Relaxed point defects in CaMg4O5 (C2/m)

Each is one defect in a periodic cell, named by the atoms that it adds and removes. Nearby atoms may have rearranged, and its site needn't be the most stable one. Unless it was free, the lattice is the bulk crystal's, which may come from another functional.

One interstitial Cu atom (Ca8CuMg32O40, charge +3), loosely relaxed in r2SCAN:
81
Lattice="3.6951 -6.112 -6.5875 -3.6951 -6.112 6.5875 -10.1667 0 -0.0037" pbc="T T T"
Ca -6.477 -6.114 -6.575
O -2.86 -6.091 -5.845
Mg 0.892 -5.998 -5.218
O -5.395 -6.019 -4.556
O -0.427 -7.642 -4.499
O -0.469 -4.55 -4.52
Mg -6.205 -7.64 -4.026
Mg -1.953 -6.009 -3.947
Mg -6.906 -4.488 -3.949
O -3.244 -7.641 -3.307
Cu 1.844 -7.641 -3.302
O 1.843 -5.843 -3.302
O -3.241 -4.509 -3.307
Mg -4.528 -9.274 -2.666
Mg -4.528 -6.008 -2.666
Mg 0.425 -4.488 -2.664
Mg -4.633 -3.047 -2.701
Mg -0.275 -7.641 -2.587
O -1.087 -9.261 -2.055
O -6.06 -7.641 -2.113
O -1.088 -6.021 -2.055
O -6.014 -4.549 -2.091
O -0.955 -3.008 -2.043
Mg -2.369 -1.529 -1.534
Mg -2.335 -10.725 -1.356
Mg -7.374 -9.284 -1.394
O -8.773 -7.642 -1.429
Mg -7.374 -5.999 -1.394
Mg -2.336 -4.556 -1.356
Mg -7.407 -3.036 -1.396
Mg -2.503 -7.642 -1.29
O -8.683 -10.721 -0.767
O -3.622 -9.191 -0.767
O -3.621 -6.092 -0.767
O -8.683 -4.56 -0.766
O -3.484 -3.025 -0.678
O -8.641 -1.528 -0.713
Ca -5.088 -10.698 -0.013
Ca -0.004 -9.167 -0.036
Ca -5.136 -7.641 -0.019
Ca -0.004 -6.117 -0.036
Ca -5.088 -4.585 -0.013
Ca -10.173 -3.053 0.011
Ca -5.041 -1.528 -0.008
O -1.495 -10.673 0.743
O -6.692 -9.137 0.654
O -1.537 -7.641 0.689
O -6.691 -6.145 0.655
O -1.495 -4.608 0.742
O -6.556 -3.08 0.742
Mg -7.843 -10.668 1.329
Mg -7.843 -4.614 1.33
Mg -7.674 -1.529 1.263
Mg -2.771 -9.149 1.37
Mg -2.771 -6.133 1.37
Mg -2.804 -3.171 1.37
O -1.405 -1.528 1.409
Mg -7.808 -7.641 1.507
O -9.222 -9.119 2.017
O -4.166 -7.641 2.046
O -9.222 -6.163 2.017
O -9.092 -3.151 2.031
O -4.164 -4.622 2.067
Mg -10.601 -4.681 2.638
Mg -5.647 -3.161 2.641
Mg -5.546 -9.159 2.674
Mg -10.65 -7.641 2.659
Mg -5.547 -6.123 2.674
O -1.852 -9.137 3.284
O -6.937 -7.641 3.281
O -1.854 -6.145 3.282
O -6.937 -4.66 3.281
O -1.854 -3.328 3.282
Mg -3.223 -7.641 3.901
Mg -8.327 -6.122 3.886
Mg -3.27 -4.683 3.924
O -9.707 -7.641 4.515
O -4.649 -6.162 4.545
O -9.709 -4.62 4.496
Mg -11.101 -6.133 5.192
O -7.178 -6.145 5.91

One interstitial Cu atom (Ca8CuMg32O40, charge -1), loosely relaxed in r2SCAN:
81
Lattice="3.6951 -6.112 -6.5875 -3.6951 -6.112 6.5875 -10.1667 0 -0.0037" pbc="T T T"
O -2.824 -6.153 -5.792
Mg 0.975 -6.111 -5.273
O -0.429 -7.627 -4.599
O -5.482 -6.096 -4.536
O -0.402 -4.584 -4.541
Mg -1.862 -6.119 -3.958
Mg -6.931 -4.539 -3.96
Mg -6.706 -7.488 -3.94
O -3.236 -7.608 -3.332
O -8.297 -6.1 -3.327
O -3.211 -4.587 -3.323
Mg 0.353 -7.495 -2.766
Mg -4.583 -9.168 -2.694
Mg -4.562 -6.109 -2.694
Mg 0.506 -4.541 -2.7
Mg -4.595 -3.056 -2.724
O -1.295 -9.184 -2.061
O 1.083 -9.157 -2.138
O -5.999 -7.619 -2.064
O -0.93 -6.116 -2.127
O -6.028 -4.583 -2.11
O -0.91 -3.054 -2.111
Mg -2.291 -4.618 -1.467
Mg -2.292 -1.495 -1.466
Mg -2.386 -10.673 -1.397
Mg -2.381 -7.671 -1.399
Mg -7.398 -6.102 -1.387
Mg -7.401 -3.052 -1.402
Mg -7.409 -9.165 -1.135
O -3.583 -3.055 -0.881
O -3.588 -6.135 -0.842
O -8.638 -4.558 -0.79
O -8.638 -1.547 -0.789
O -3.648 -9.17 -0.73
O -8.484 -10.835 -0.464
O -8.483 -7.491 -0.461
Ca 0.067 -9.166 -0.152
Ca -5.062 -4.598 -0.07
Ca -5.063 -1.512 -0.069
Ca -5.084 -10.715 0.007
Ca -5.08 -7.621 0.005
Ca -10.138 -6.122 -0.046
Ca -10.2 -3.056 0.079
O -1.592 -4.68 0.438
O -1.586 -1.429 0.435
O -1.49 -10.682 0.731
O -1.49 -7.652 0.728
O -6.514 -3.054 0.686
O -6.54 -9.167 0.807
O -6.517 -6.068 0.792
Mg -2.76 -3.055 0.974
Mg -2.732 -9.166 1.328
Mg -2.719 -6.108 1.324
Mg -7.759 -4.564 1.328
Mg -7.761 -1.544 1.328
Mg -7.819 -10.723 1.395
Mg -7.818 -7.612 1.394
O -9.215 -9.168 2.05
O -4.099 -7.632 2.046
O -4.126 -4.586 1.985
O -8.959 -3.055 1.991
O -9.18 -6.131 2.052
Mg -10.625 -7.683 2.627
Mg -5.56 -6.103 2.63
Mg -10.403 -4.739 2.65
Mg -5.574 -3.053 2.641
Mg -5.524 -9.167 2.652
Cu -1.669 -3.06 2.963
O -11.994 -9.165 3.258
O -6.906 -7.637 3.263
O -11.996 -6.117 3.261
O -6.939 -4.62 3.255
Mg -3.377 -4.694 3.833
Mg -3.19 -7.669 3.886
Mg -8.259 -6.118 3.892
O -9.723 -7.639 4.477
O -4.629 -6.11 4.46
O -9.692 -4.606 4.525
Mg -11.098 -6.114 5.193
O -7.284 -6.088 5.75
Ca -13.832 -6.094 6.542

One interstitial Cu atom (Ca8CuMg32O40, charge -3, atomic moments summing to 1 μB), loosely relaxed in r2SCAN:
81
Lattice="3.6951 -6.112 -6.5875 -3.6951 -6.112 6.5875 -10.1667 0 -0.0037" pbc="T T T"
O -3.192 -6.144 -6.043
O -0.735 -6.258 -5.3
Mg 1.128 -6.193 -5.125
Cu -0.523 -7.883 -4.459
O -5.563 -6.123 -4.494
O -0.431 -4.14 -4.376
Mg -6.865 -7.688 -3.896
Mg -6.934 -4.608 -3.886
Mg -1.925 -6.047 -3.818
O -3.275 -4.612 -3.368
O -3.44 -7.643 -3.193
O -8.213 -6.095 -3.231
Mg 0.443 -4.571 -2.687
Mg -4.618 -3.082 -2.74
Mg -4.632 -9.226 -2.647
Mg 0.746 -7.723 -2.587
Mg -4.652 -6.109 -2.64
O -6.012 -4.6 -2.054
O -6.06 -7.668 -2.021
O -1.037 -5.963 -1.983
O -0.993 -3.008 -2.006
O -1.048 -9.434 -1.888
Mg -2.337 -7.681 -1.453
Mg -2.358 -4.563 -1.392
Mg -7.434 -3.084 -1.419
Mg -2.341 -1.565 -1.4
Mg -2.358 -10.806 -1.324
Mg -7.342 -9.252 -1.329
Mg -7.357 -6.101 -1.341
O -3.603 -3.087 -1.014
O -8.729 -1.571 -0.918
O -8.693 -10.692 -0.817
O -3.584 -9.212 -0.756
O -8.704 -4.654 -0.827
O -8.652 -7.679 -0.731
O -3.584 -6.103 -0.733
Ca -5.154 -1.554 -0.142
Ca -0.029 -9.222 0.015
Ca -5.058 -7.659 0.005
Ca -0.033 -6.143 -0.028
Ca -10.115 -3.092 -0.025
Ca -10.102 -0.037 -0.026
Ca -5.038 -10.8 0.081
Ca -5.032 -4.459 0.1
O -6.834 -3.12 0.516
O -6.629 -9.199 0.686
O -6.613 -6.126 0.685
O -1.515 -10.755 0.798
O -1.515 -7.669 0.763
O -1.489 -4.628 0.783
O -1.361 -1.566 0.763
Mg -7.861 -10.734 1.335
Mg -7.842 -7.671 1.308
Mg -7.859 -4.618 1.317
Mg -2.765 -9.166 1.394
Mg -2.778 -6.156 1.384
Mg -7.768 -1.585 1.431
Mg -2.576 -3.151 1.466
O -9.222 -9.216 2.028
O -9.222 -6.141 2.009
O -4.128 -7.603 2.051
O -4.142 -4.882 2.14
O -9.217 -3.108 2.076
Mg -5.578 -9.122 2.69
Mg -10.669 -7.67 2.651
Mg -5.556 -6.199 2.677
Mg -10.601 -4.646 2.704
Mg -5.569 -3.332 2.85
O -6.937 -7.679 3.15
O -6.979 -4.642 3.205
O -11.961 -9.181 3.274
O -11.981 -6.148 3.27
O -11.829 -3.172 3.376
Mg -8.307 -6.157 3.84
Mg -3.252 -7.672 3.891
Mg -3.233 -4.638 3.92
O -9.75 -7.678 4.4
O -4.65 -6.2 4.541
O -9.69 -4.643 4.526
Mg -11.126 -6.152 5.185
O -7.276 -6.176 5.501

One interstitial Cu atom (Ca8CuMg32O40, charge -2, atomic moments summing to 0.5 μB), loosely relaxed in r2SCAN:
81
Lattice="3.6951 -6.112 -6.5875 -3.6951 -6.112 6.5875 -10.1667 0 -0.0037" pbc="T T T"
O -3.187 -6.131 -6.047
O -0.776 -6.324 -5.31
Mg 1.087 -6.092 -5.094
O -5.556 -6.141 -4.497
Cu -0.478 -7.87 -4.443
O -0.417 -4.204 -4.376
Mg -6.892 -7.687 -3.892
Mg -6.916 -4.595 -3.874
Mg -1.912 -5.966 -3.823
O -3.262 -7.657 -3.297
O -3.272 -4.601 -3.348
O -8.276 -3.069 -3.294
O -8.21 -6.09 -3.221
Mg -4.617 -9.221 -2.665
Mg -4.622 -6.13 -2.659
Mg 0.462 -4.563 -2.658
Mg -4.606 -3.087 -2.733
Mg 0.747 -7.718 -2.547
O -6.013 -7.669 -2.048
O -1.022 -6.025 -1.999
O -6.005 -4.598 -2.046
O -0.991 -3.022 -2.007
O -1.056 -9.362 -1.933
Mg -2.361 -10.781 -1.361
Mg -2.329 -7.689 -1.431
Mg -2.347 -4.579 -1.376
Mg -7.435 -3.081 -1.398
Mg -2.354 -1.554 -1.402
Mg -7.34 -9.265 -1.334
Mg -7.349 -6.097 -1.334
O -3.58 -3.09 -0.942
O -8.733 -1.574 -0.868
O -8.718 -10.699 -0.818
O -3.592 -9.209 -0.78
O -3.582 -6.127 -0.768
O -8.699 -4.632 -0.792
O -8.628 -7.68 -0.725
Ca -5.168 -1.57 -0.168
Ca -0.032 -9.218 0.007
Ca -5.061 -7.672 0.003
Ca -0.024 -6.147 -0.018
Ca -10.16 -3.076 -0.004
Ca -10.144 -0.043 -0.012
Ca -5.043 -10.81 0.063
Ca -5.041 -4.491 0.079
O -6.788 -3.109 0.583
O -6.618 -9.207 0.692
O -6.606 -6.132 0.692
O -1.516 -10.733 0.797
O -1.519 -7.673 0.762
O -1.501 -4.641 0.771
O -1.487 -1.564 0.799
Mg -7.867 -10.727 1.326
Mg -7.839 -7.678 1.313
Mg -7.866 -4.62 1.315
Mg -2.763 -9.161 1.409
Mg -2.769 -6.178 1.392
Mg -7.811 -1.563 1.379
Mg -2.651 -3.22 1.453
O -9.22 -9.219 2.027
O -9.224 -6.14 2.015
O -4.128 -7.626 2.057
O -4.125 -4.877 2.116
O -9.217 -3.09 2.069
Mg -5.56 -9.124 2.684
Mg -10.666 -7.675 2.651
Mg -5.555 -6.201 2.67
Mg -10.606 -4.647 2.707
Mg -5.592 -3.324 2.765
O -6.932 -7.688 3.168
O -6.971 -4.637 3.201
O -11.989 -6.153 3.279
O -11.847 -3.162 3.359
Mg -8.304 -6.147 3.837
Mg -3.242 -7.669 3.904
Mg -3.242 -4.628 3.918
O -9.756 -7.684 4.398
O -4.651 -6.185 4.537
O -9.696 -4.638 4.521
Mg -11.14 -6.143 5.188
O -7.278 -6.157 5.511

One interstitial Cu atom (Ca8CuMg32O40, atomic moments summing to 0.7 μB), relaxed in r2SCAN:
81
Lattice="3.6951 -6.112 -6.5875 -3.6951 -6.112 6.5875 -10.1667 0 -0.0037" pbc="T T T"
O -2.918 -6.111 -5.829
Mg 0.99 -6.027 -5.225
O -0.365 -7.19 -4.452
O -5.529 -6.081 -4.513
O -0.416 -4.487 -4.517
Mg -6.961 -7.626 -3.904
Mg -1.868 -6.039 -3.893
Mg -6.909 -4.558 -3.879
O -3.354 -7.581 -3.277
O -8.241 -6.045 -3.277
O -3.216 -4.575 -3.31
O -8.268 -3.057 -3.271
Mg 0.508 -4.54 -2.687
Mg -4.571 -3.057 -2.654
Mg -4.772 -9.169 -2.605
Mg 0.555 -7.409 -2.638
Mg -4.623 -6.076 -2.646
O -1.057 -9.169 -2.08
O -0.908 -3.057 -2.055
O -6.065 -7.636 -2.045
O -0.951 -6.073 -2.031
O -5.981 -4.563 -2.013
Mg -2.352 -10.697 -1.387
Mg -7.434 -9.169 -1.371
Mg -2.352 -7.64 -1.387
Mg -2.295 -4.614 -1.432
Mg -2.295 -1.5 -1.432
Mg -7.352 -6.086 -1.344
Mg -7.364 -3.057 -1.341
O -8.654 -10.708 -0.788
O -3.61 -9.169 -0.789
O -8.654 -7.63 -0.787
O -3.555 -6.103 -0.76
O -8.643 -4.61 -0.765
O -3.475 -3.057 -0.841
O -8.643 -1.504 -0.765
Ca -10.153 -12.197 0.003
Ca -5.075 -10.715 0.021
Ca -0.002 -9.169 -0.041
Ca -5.076 -7.622 0.022
Ca -10.153 -6.141 0.003
Ca -10.066 -3.057 -0.029
Ca -5.026 -4.538 0.137
Ca -5.026 -1.575 0.136
O -1.502 -10.666 0.744
O -6.61 -9.169 0.737
O -1.502 -7.672 0.745
O -1.433 -4.63 0.73
O -6.778 -3.057 0.739
O -1.433 -1.484 0.729
O -6.614 -6.114 0.759
Mg -2.497 -3.057 0.958
Mg -7.832 -10.68 1.386
Mg -2.75 -9.169 1.388
Mg -7.832 -7.658 1.387
Mg -2.705 -6.199 1.362
Mg -7.914 -4.657 1.352
Mg -7.914 -1.456 1.352
O -9.204 -9.169 2.062
O -4.11 -7.74 2.071
O -9.224 -6.145 2.075
O -4.06 -5.038 2.135
O -9.266 -3.056 2.096
Cu -3.989 -3.057 2.568
Mg -5.522 -9.169 2.673
Mg -10.603 -7.668 2.709
Mg -5.564 -6.187 2.694
Mg -10.656 -4.6 2.683
Mg -6.165 -3.057 2.679
O -6.912 -7.651 3.277
O -11.936 -6.181 3.31
O -7.049 -4.645 3.31
O -1.868 -3.056 3.279
Mg -3.187 -7.686 3.901
Mg -8.318 -6.149 3.941
Mg -3.14 -4.817 3.949
O -9.76 -4.59 4.542
O -9.676 -7.663 4.575
O -4.647 -6.152 4.557
Mg -11.048 -6.14 5.243
O -7.251 -6.123 5.827

One interstitial Cu atom (Ca8CuMg32O40, charge +2, atomic moments summing to 0.9 μB), loosely relaxed in r2SCAN:
81
Lattice="3.6951 -6.112 -6.5875 -3.6951 -6.112 6.5875 -10.1667 0 -0.0037" pbc="T T T"
O -2.913 -6.109 -5.839
Mg 0.968 -6.046 -5.259
O -0.404 -7.418 -4.486
O -5.536 -6.078 -4.541
O -0.437 -4.554 -4.545
Mg -6.946 -7.596 -3.95
Mg -1.9 -6.048 -3.917
Mg -6.934 -4.557 -3.934
O -3.355 -7.555 -3.28
O -8.281 -6.051 -3.33
O -3.239 -4.562 -3.308
Mg -4.637 -6.072 -2.687
Mg 0.489 -4.534 -2.719
Mg -4.597 -3.055 -2.7
Mg -4.816 -9.167 -2.62
Mg 0.575 -7.376 -2.617
O -1.087 -9.169 -2.194
O -6.102 -7.644 -2.079
O -0.955 -6.092 -2.08
O -6.008 -4.564 -2.066
O -0.936 -3.057 -2.08
Mg -2.381 -10.733 -1.381
Mg -7.431 -9.169 -1.353
Mg -2.382 -7.602 -1.38
Mg -7.371 -6.093 -1.384
Mg -2.307 -4.607 -1.441
Mg -7.382 -3.056 -1.425
Mg -2.307 -1.504 -1.441
O -8.669 -10.7 -0.828
O -3.607 -9.169 -0.825
O -8.669 -7.638 -0.828
O -3.58 -6.084 -0.753
O -8.613 -4.594 -0.775
O -8.613 -1.517 -0.776
O -3.513 -3.056 -0.726
Ca -0.02 -9.17 -0.063
Ca -10.056 -3.056 -0.064
Ca -10.151 -12.204 -0.02
Ca -5.097 -10.699 -0.013
Ca -5.097 -7.639 -0.012
Ca -10.15 -6.132 -0.022
Ca -5.093 -4.581 0.012
Ca -5.092 -1.529 0.01
O -1.526 -10.672 0.685
O -6.626 -9.169 0.718
O -1.525 -7.664 0.684
O -6.607 -6.116 0.748
O -1.44 -4.641 0.708
O -1.44 -1.471 0.707
O -6.628 -3.055 0.828
Mg -2.426 -3.055 0.959
Mg -2.762 -9.167 1.344
Mg -2.726 -6.18 1.329
Mg -7.903 -4.656 1.339
Mg -7.904 -1.457 1.339
Mg -7.846 -10.679 1.368
Mg -7.846 -7.658 1.368
O -9.228 -9.168 2.022
O -4.132 -7.67 2.042
O -9.231 -6.145 2.046
O -4.101 -4.811 2.102
O -9.249 -3.056 2.061
Mg -10.642 -4.629 2.638
Cu -3.975 -3.06 2.599
Mg -5.555 -9.169 2.651
Mg -10.628 -7.667 2.654
Mg -5.595 -6.177 2.671
Mg -6.208 -3.056 2.769
O -1.959 -3.055 3.162
O -11.998 -9.168 3.266
O -6.934 -7.662 3.28
O -11.976 -6.174 3.26
O -7.051 -4.669 3.308
Mg -3.206 -7.691 3.867
Mg -8.332 -6.153 3.901
Mg -3.121 -4.85 3.972
O -9.703 -7.661 4.521
O -4.648 -6.135 4.508
O -9.796 -4.58 4.507
Mg -11.063 -6.131 5.205
O -7.273 -6.139 5.833

One interstitial Cu atom (Ca20CuMg80O100, charge +1), relaxed in r2SCAN:
201
Lattice="8.7784 -7.64 -6.5856 -8.7784 -7.64 6.5856 -2.7766 0 -13.1787" pbc="T T T"
O 4.162 -7.63 -16.463
Mg 2.793 -9.164 -15.856
Mg 2.788 -6.11 -15.85
O 1.348 -10.698 -15.249
O 1.366 -7.632 -15.242
O 1.365 -4.584 -15.238
Mg -0.027 -12.224 -14.577
Mg -0.019 -6.105 -14.553
Mg -0.019 -3.063 -14.553
Mg 0.002 -9.145 -14.547
Mg 5.067 -7.641 -14.549
O -1.276 -13.763 -13.968
O -1.276 -10.685 -13.968
O 3.816 -9.166 -13.937
O -1.26 -7.635 -13.938
O 3.82 -6.115 -13.919
O -1.258 -4.584 -13.934
O -1.26 -1.533 -13.938
Ca 2.301 -10.698 -13.186
Ca -2.778 -9.155 -13.152
Ca 2.291 -7.645 -13.184
Ca -2.773 -6.108 -13.172
Ca 2.291 -4.584 -13.172
Ca -2.773 -3.059 -13.172
Ca -2.778 -0.013 -13.152
O 0.776 -12.224 -12.43
O 0.778 -9.172 -12.429
O 5.866 -7.639 -12.41
O 0.784 -6.113 -12.411
O 0.784 -3.055 -12.411
Mg -0.453 -13.749 -11.797
Mg -0.453 -10.698 -11.797
Mg 4.625 -9.182 -11.809
Mg -0.455 -7.639 -11.792
Mg 4.555 -6.167 -11.834
Mg -0.46 -4.584 -11.792
Mg -0.455 -1.529 -11.792
O -1.836 -12.224 -11.126
O 3.25 -10.699 -11.121
O -1.827 -9.179 -11.1
O 3.228 -7.654 -11.122
O -1.832 -6.117 -11.106
O 3.221 -4.584 -11.096
O -1.833 -3.051 -11.106
Mg -3.248 -13.747 -10.486
Mg 1.836 -12.224 -10.51
Mg -3.248 -10.701 -10.486
Mg 1.821 -9.161 -10.516
Mg 6.893 -7.71 -10.478
Mg -3.254 -7.64 -10.485
Mg 1.788 -6.116 -10.496
Mg -3.256 -4.584 -10.491
Mg 1.789 -3.051 -10.496
Mg -3.254 -1.527 -10.485
O -4.616 -12.224 -9.874
O 0.461 -10.698 -9.894
O -4.616 -9.177 -9.877
O 5.539 -9.181 -9.888
O 0.448 -7.645 -9.884
O 5.425 -6.177 -9.859
O -4.625 -6.114 -9.879
O 0.436 -4.584 -9.879
O -4.625 -3.054 -9.879
Mg -0.907 -12.224 -9.275
Mg -5.99 -10.697 -9.265
Mg -0.914 -9.168 -9.26
Mg 4.138 -7.662 -9.275
Mg -5.985 -7.644 -9.271
Mg -0.926 -6.112 -9.265
Mg -5.991 -4.584 -9.273
Mg -0.926 -3.055 -9.265
Mg 3.981 -4.584 -9.202
O -7.412 -9.176 -8.657
O 2.748 -9.161 -8.671
O -7.43 -6.11 -8.663
O -2.348 -4.584 -8.654
O -2.322 -13.737 -8.626
O -2.322 -10.711 -8.626
O 7.827 -7.672 -8.628
O -2.341 -7.646 -8.65
O 2.698 -6.114 -8.64
O -2.341 -1.522 -8.65
Mg -3.721 -12.224 -7.961
Mg 1.397 -10.652 -8.041
Mg -3.712 -9.166 -7.964
Mg -8.777 -7.663 -7.961
Mg 1.354 -7.629 -7.971
Mg -3.72 -6.111 -7.968
Mg 6.424 -6.13 -7.951
Mg 1.322 -4.584 -7.952
Mg -3.721 -3.056 -7.968
O 0.194 -12.224 -7.36
O -4.963 -7.641 -7.352
O 5.217 -7.635 -7.351
O -4.964 -4.584 -7.354
O -4.958 -10.693 -7.334
O 0.133 -9.177 -7.347
O 0.108 -6.114 -7.347
O 0.108 -3.054 -7.347
Ca -6.488 -9.162 -6.599
Ca 3.736 -9.14 -6.607
Ca -1.391 -7.645 -6.585
Ca -6.477 -6.109 -6.6
Ca 3.692 -6.111 -6.578
Ca -1.402 -4.584 -6.588
Ca -1.391 -1.523 -6.584
Ca -1.376 -13.741 -6.538
Ca -1.376 -10.707 -6.538
O 2.273 -10.642 -5.88
O -2.969 -12.224 -5.785
O -2.912 -9.169 -5.825
O -8.001 -7.636 -5.843
O 2.191 -7.624 -5.832
O -2.911 -6.113 -5.836
O 2.175 -4.584 -5.828
O -2.911 -3.055 -5.836
Mg 1.266 -12.223 -5.64
Mg -4.223 -10.64 -5.248
Mg 0.977 -9.107 -5.227
Mg -4.154 -7.626 -5.223
Mg 6.03 -7.635 -5.194
Mg 0.935 -6.099 -5.206
Mg -4.147 -4.584 -5.223
Mg 0.935 -3.069 -5.206
O -0.404 -14.039 -4.482
O -0.403 -10.411 -4.482
O -5.55 -9.154 -4.536
O 4.66 -9.161 -4.522
O -10.605 -7.629 -4.514
O -0.433 -7.587 -4.52
O -5.529 -6.108 -4.535
O 4.653 -6.106 -4.518
O -0.437 -4.584 -4.525
O -0.433 -1.582 -4.52
Cu -0.29 -12.225 -4.11
Mg 3.248 -10.677 -3.922
Mg -1.885 -9.098 -3.892
Mg -6.957 -7.646 -3.93
Mg 3.235 -7.623 -3.902
Mg -1.857 -6.097 -3.915
Mg 3.22 -4.584 -3.898
Mg -1.857 -3.071 -3.915
Mg -2.461 -12.224 -3.825
O 1.833 -12.224 -3.353
O -3.353 -10.631 -3.274
O -8.33 -9.163 -3.298
O 1.887 -9.124 -3.294
O -3.24 -7.627 -3.303
O -8.317 -6.11 -3.308
O 1.859 -6.1 -3.29
O -3.229 -4.584 -3.307
O 1.859 -3.067 -3.29
Mg -4.64 -9.146 -2.69
Mg -9.693 -7.639 -2.674
Mg 0.486 -7.583 -2.681
Mg -4.589 -6.111 -2.708
Mg 0.488 -4.584 -2.684
Mg -4.589 -3.057 -2.708
Mg 0.486 -1.584 -2.681
Mg 0.548 -13.954 -2.619
Mg 0.548 -10.495 -2.619
O -1.061 -12.224 -2.121
O -6.081 -10.694 -2.054
O -6.03 -7.647 -2.085
O -0.937 -6.1 -2.066
O -6.014 -4.584 -2.077
O -0.937 -3.068 -2.066
O -0.951 -9.136 -2.043
Mg -7.381 -6.155 -1.455
Mg -2.355 -10.678 -1.366
Mg -7.424 -9.178 -1.385
Mg -2.313 -7.637 -1.382
Mg -2.291 -4.584 -1.403
Mg -2.313 -1.53 -1.382
O -3.603 -12.224 -0.793
O -3.561 -9.172 -0.766
O -8.645 -7.631 -0.761
O -3.533 -6.123 -0.784
O -3.533 -3.044 -0.784
Ca -4.954 -4.584 -0.055
Ca -0.019 -12.224 -0.037
Ca -5.087 -10.696 0.007
Ca -5.043 -7.667 -0.022
O -1.52 -13.746 0.749
O -1.52 -10.702 0.749
O -6.506 -6.165 0.705
O -6.587 -9.184 0.754
O -1.51 -7.641 0.774
O -1.513 -4.584 0.766
O -1.51 -1.527 0.774
Mg -2.752 -12.224 1.395
Mg -2.748 -9.173 1.391
Mg -7.801 -7.7 1.359
Mg -2.735 -6.119 1.394
Mg -2.735 -3.049 1.394
O -4.126 -10.702 2.068
O -4.118 -7.647 2.064
O -4.126 -4.584 2.058
Mg -5.544 -9.185 2.684
Mg -5.53 -6.13 2.664
O -6.891 -7.684 3.292
